Relaxed point defects in MgIn2O4 (Imma)

Each is one defect in a periodic cell, named by the atoms that it adds and removes. Nearby atoms may have rearranged, and its site needn't be the most stable one. Unless it was free, the lattice is the bulk crystal's, which may come from another functional.

In in place of one Mg atom (In25Mg11O48, charge +1), loosely relaxed in r2SCAN:
84
Lattice="9.3613 3.1785 4.4229 9.3613 -3.1785 -4.4229 0 6.3571 -8.8458" pbc="T T T"
O 9.322 3.308 -11.138
In 10.921 4.766 -11.057
In 9.361 1.549 -9.982
O 4.772 4.772 -8.96
O 7.727 4.767 -8.979
O 13.96 4.764 -8.951
In 6.24 3.176 -8.853
O 11.031 4.764 -8.891
In 12.528 3.159 -8.793
In 12.527 6.369 -8.795
O 7.711 1.592 -8.741
O 11.023 1.606 -8.743
In 3.125 4.727 -7.711
In 9.325 4.765 -7.652
In 15.613 4.758 -7.673
O 6.24 3.025 -6.707
O 12.489 3.006 -6.665
O 6.255 6.504 -6.697
O 12.485 6.524 -6.666
O 9.354 0.168 -6.605
Mg 4.685 1.59 -6.634
Mg 7.79 1.6 -6.648
Mg 10.922 1.587 -6.635
O 3.118 3.012 -6.574
O 9.363 3.01 -6.572
O 15.602 3.011 -6.572
O 3.161 6.486 -6.555
O 9.368 6.52 -6.569
O 15.59 6.518 -6.581
Mg 4.741 7.939 -6.614
Mg 7.805 7.931 -6.644
Mg 10.921 7.944 -6.635
In 6.247 4.759 -5.576
In 12.484 4.766 -5.569
In 9.315 0.015 -4.477
O 4.589 1.588 -4.536
O 7.873 1.6 -4.548
O 10.82 1.568 -4.528
O 14.132 1.581 -4.529
O 7.876 7.931 -4.544
O 10.823 7.964 -4.525
O 10.811 -1.591 -4.379
In 3.122 3.175 -4.426
In 9.359 3.178 -4.422
In 15.602 3.176 -4.424
In 9.361 6.352 -4.419
O 7.883 -1.591 -4.319
O 4.608 4.752 -4.299
O 7.892 4.764 -4.311
O 10.834 4.764 -4.31
O 14.132 4.766 -4.309
In 6.234 1.595 -3.27
In 12.481 1.624 -3.29
O 3.113 -0.167 -2.278
O 15.616 -0.165 -2.266
O 9.321 -0.132 -2.293
O 3.118 3.342 -2.276
O 9.363 3.34 -2.274
O 15.602 3.341 -2.275
O 9.362 6.189 -2.273
Mg 4.675 -1.578 -2.203
Mg 7.736 -1.589 -2.236
O 6.226 -0.151 -2.151
O 12.48 3.341 -2.152
Mg 4.69 4.753 -2.2
Mg 7.797 4.762 -2.213
Mg 10.921 4.766 -2.212
O 12.523 -0.134 -2.133
O 6.241 3.328 -2.14
In 3.157 1.588 -1.194
In 15.591 1.595 -1.174
In 9.356 1.625 -1.136
O 7.711 4.765 -0.116
O 11.009 4.766 -0.115
In 6.242 -0.002 -0.001
In 6.242 3.175 0.006
In 12.482 3.179 -0.005
O 4.755 1.585 0.132
O 7.71 1.581 0.113
O 11.021 1.567 0.101
O 13.966 1.6 0.12
In 9.358 4.765 1.144
O 9.358 3.007 2.242
In 9.317 3.16 4.371
